Relaxed structures from a DFT study of Zn on Ni's site in Ni (Fm-3m)

They can include metastable forms and reference structures, such as a clean host or a free molecule. Learned potentials proposed many of the starting structures, and made any amorphous part.

A periodic cell (Ni107Zn, net moment 69.2 μB), relaxed in RPBE:
108
Lattice="0 -10.6589 0 -10.6589 0 0 0 0 -10.6589" pbc="T T T"
Ni -7.11 -8.882 -8.882
Ni -3.549 -8.882 -8.882
Zn 0 -8.882 -8.882
Ni -8.865 -7.088 -8.882
Ni -5.329 -7.106 -8.882
Ni -1.794 -7.088 -8.882
Ni -7.096 -5.32 -8.882
Ni -3.563 -5.32 -8.882
Ni 0 -5.334 -8.882
Ni -8.882 -3.553 -8.882
Ni -5.329 -3.553 -8.882
Ni -1.777 -3.553 -8.882
Ni -7.096 -1.786 -8.882
Ni -3.563 -1.786 -8.882
Ni 0 -1.772 -8.882
Ni -8.865 -0.018 -8.882
Ni -5.329 0 -8.882
Ni -1.794 -0.018 -8.882
Ni -8.865 -8.882 -7.088
Ni -5.329 -8.882 -7.106
Ni -1.794 -8.882 -7.088
Ni -7.104 -7.104 -7.104
Ni -3.555 -7.104 -7.104
Ni 0 -7.088 -7.088
Ni -8.88 -5.327 -7.104
Ni -5.329 -5.329 -7.103
Ni -1.779 -5.327 -7.104
Ni -7.105 -3.553 -7.103
Ni -3.554 -3.553 -7.103
Ni 0 -3.553 -7.106
Ni -8.88 -1.779 -7.104
Ni -5.329 -1.777 -7.103
Ni -1.779 -1.779 -7.104
Ni -7.104 -0.002 -7.104
Ni -3.555 -0.002 -7.104
Ni 0 -0.018 -7.088
Ni -7.096 -8.882 -5.32
Ni -3.563 -8.882 -5.32
Ni 0 -8.882 -5.334
Ni -8.88 -7.104 -5.327
Ni -5.329 -7.103 -5.329
Ni -1.779 -7.104 -5.327
Ni -7.106 -5.329 -5.329
Ni -3.553 -5.329 -5.329
Ni 0 -5.32 -5.32
Ni -8.879 -3.553 -5.329
Ni -5.329 -3.553 -5.328
Ni -1.779 -3.553 -5.329
Ni -7.106 -1.777 -5.329
Ni -3.553 -1.777 -5.329
Ni 0 -1.786 -5.32
Ni -8.88 -0.002 -5.327
Ni -5.329 -0.003 -5.329
Ni -1.779 -0.002 -5.327
Ni -8.882 -8.882 -3.553
Ni -5.329 -8.882 -3.553
Ni -1.777 -8.882 -3.553
Ni -7.105 -7.103 -3.553
Ni -3.554 -7.103 -3.553
Ni 0 -7.106 -3.553
Ni -8.879 -5.329 -3.553
Ni -5.329 -5.328 -3.553
Ni -1.779 -5.329 -3.553
Ni -7.105 -3.553 -3.553
Ni -3.554 -3.553 -3.553
Ni 0 -3.553 -3.553
Ni -8.879 -1.777 -3.553
Ni -5.329 -1.778 -3.553
Ni -1.779 -1.777 -3.553
Ni -7.105 -0.003 -3.553
Ni -3.554 -0.003 -3.553
Ni 0 0 -3.553
Ni -7.096 -8.882 -1.786
Ni -3.563 -8.882 -1.786
Ni 0 -8.882 -1.772
Ni -8.88 -7.104 -1.779
Ni -5.329 -7.103 -1.777
Ni -1.779 -7.104 -1.779
Ni -7.106 -5.329 -1.777
Ni -3.553 -5.329 -1.777
Ni 0 -5.32 -1.786
Ni -8.879 -3.553 -1.777
Ni -5.329 -3.553 -1.778
Ni -1.779 -3.553 -1.777
Ni -7.106 -1.777 -1.777
Ni -3.553 -1.777 -1.777
Ni 0 -1.786 -1.786
Ni -8.88 -0.002 -1.779
Ni -5.329 -0.003 -1.777
Ni -1.779 -0.002 -1.779
Ni -8.865 -8.882 -0.018
Ni -5.329 -8.882 0
Ni -1.794 -8.882 -0.018
Ni -7.104 -7.104 -0.002
Ni -3.555 -7.104 -0.002
Ni 0 -7.088 -0.018
Ni -8.88 -5.327 -0.002
Ni -5.329 -5.329 -0.003
Ni -1.779 -5.327 -0.002
Ni -7.105 -3.553 -0.003
Ni -3.554 -3.553 -0.003
Ni 0 -3.553 0
Ni -8.88 -1.779 -0.002
Ni -5.329 -1.777 -0.003
Ni -1.779 -1.779 -0.002
Ni -7.104 -0.002 -0.002
Ni -3.555 -0.002 -0.002
Ni 0 -0.018 -0.018

A periodic cell (Ni107Zn, net moment 65.7 μB), relaxed in PBEsol:
108
Lattice="0 -10.388 0 -10.388 0 0 0 0 -10.388" pbc="T T T"
Ni -6.928 -8.657 -8.657
Ni -3.46 -8.657 -8.657
Zn 0 -8.657 -8.657
Ni -8.641 -6.91 -8.657
Ni -5.194 -6.925 -8.657
Ni -1.747 -6.91 -8.657
Ni -6.917 -5.185 -8.657
Ni -3.471 -5.185 -8.657
Ni 0 -5.197 -8.657
Ni -8.656 -3.463 -8.657
Ni -5.194 -3.463 -8.657
Ni -1.732 -3.463 -8.657
Ni -6.917 -1.74 -8.657
Ni -3.471 -1.74 -8.657
Ni 0 -1.728 -8.657
Ni -8.641 -0.016 -8.657
Ni -5.194 0 -8.657
Ni -1.747 -0.016 -8.657
Ni -8.641 -8.657 -6.91
Ni -5.194 -8.657 -6.925
Ni -1.747 -8.657 -6.91
Ni -6.923 -6.924 -6.924
Ni -3.465 -6.924 -6.924
Ni 0 -6.91 -6.91
Ni -8.655 -5.192 -6.924
Ni -5.194 -5.193 -6.922
Ni -1.733 -5.192 -6.924
Ni -6.925 -3.463 -6.922
Ni -3.463 -3.463 -6.922
Ni 0 -3.463 -6.925
Ni -8.655 -1.733 -6.924
Ni -5.194 -1.732 -6.922
Ni -1.733 -1.733 -6.924
Ni -6.923 -0.002 -6.924
Ni -3.465 -0.002 -6.924
Ni 0 -0.016 -6.91
Ni -6.917 -8.657 -5.185
Ni -3.471 -8.657 -5.185
Ni 0 -8.657 -5.197
Ni -8.655 -6.924 -5.192
Ni -5.194 -6.922 -5.193
Ni -1.733 -6.924 -5.192
Ni -6.925 -5.194 -5.194
Ni -3.463 -5.194 -5.194
Ni 0 -5.185 -5.185
Ni -8.654 -3.463 -5.193
Ni -5.194 -3.463 -5.193
Ni -1.734 -3.463 -5.193
Ni -6.925 -1.732 -5.194
Ni -3.463 -1.732 -5.194
Ni 0 -1.74 -5.185
Ni -8.655 -0.002 -5.192
Ni -5.194 -0.003 -5.193
Ni -1.733 -0.002 -5.192
Ni -8.656 -8.657 -3.463
Ni -5.194 -8.657 -3.463
Ni -1.732 -8.657 -3.463
Ni -6.925 -6.922 -3.463
Ni -3.463 -6.922 -3.463
Ni 0 -6.925 -3.463
Ni -8.654 -5.193 -3.463
Ni -5.194 -5.193 -3.463
Ni -1.734 -5.193 -3.463
Ni -6.924 -3.463 -3.463
Ni -3.464 -3.463 -3.463
Ni 0 -3.463 -3.463
Ni -8.654 -1.732 -3.463
Ni -5.194 -1.732 -3.463
Ni -1.734 -1.732 -3.463
Ni -6.925 -0.003 -3.463
Ni -3.463 -0.003 -3.463
Ni 0 0 -3.463
Ni -6.917 -8.657 -1.74
Ni -3.471 -8.657 -1.74
Ni 0 -8.657 -1.728
Ni -8.655 -6.924 -1.733
Ni -5.194 -6.922 -1.732
Ni -1.733 -6.924 -1.733
Ni -6.925 -5.194 -1.732
Ni -3.463 -5.194 -1.732
Ni 0 -5.185 -1.74
Ni -8.654 -3.463 -1.732
Ni -5.194 -3.463 -1.732
Ni -1.734 -3.463 -1.732
Ni -6.925 -1.732 -1.732
Ni -3.463 -1.732 -1.732
Ni 0 -1.74 -1.74
Ni -8.655 -0.002 -1.733
Ni -5.194 -0.003 -1.732
Ni -1.733 -0.002 -1.733
Ni -8.641 -8.657 -0.016
Ni -5.194 -8.657 0
Ni -1.747 -8.657 -0.016
Ni -6.923 -6.924 -0.002
Ni -3.465 -6.924 -0.002
Ni 0 -6.91 -0.016
Ni -8.655 -5.192 -0.002
Ni -5.194 -5.193 -0.003
Ni -1.733 -5.192 -0.002
Ni -6.925 -3.463 -0.003
Ni -3.463 -3.463 -0.003
Ni 0 -3.463 0
Ni -8.655 -1.733 -0.002
Ni -5.194 -1.732 -0.003
Ni -1.733 -1.733 -0.002
Ni -6.923 -0.002 -0.002
Ni -3.465 -0.002 -0.002
Ni 0 -0.016 -0.016
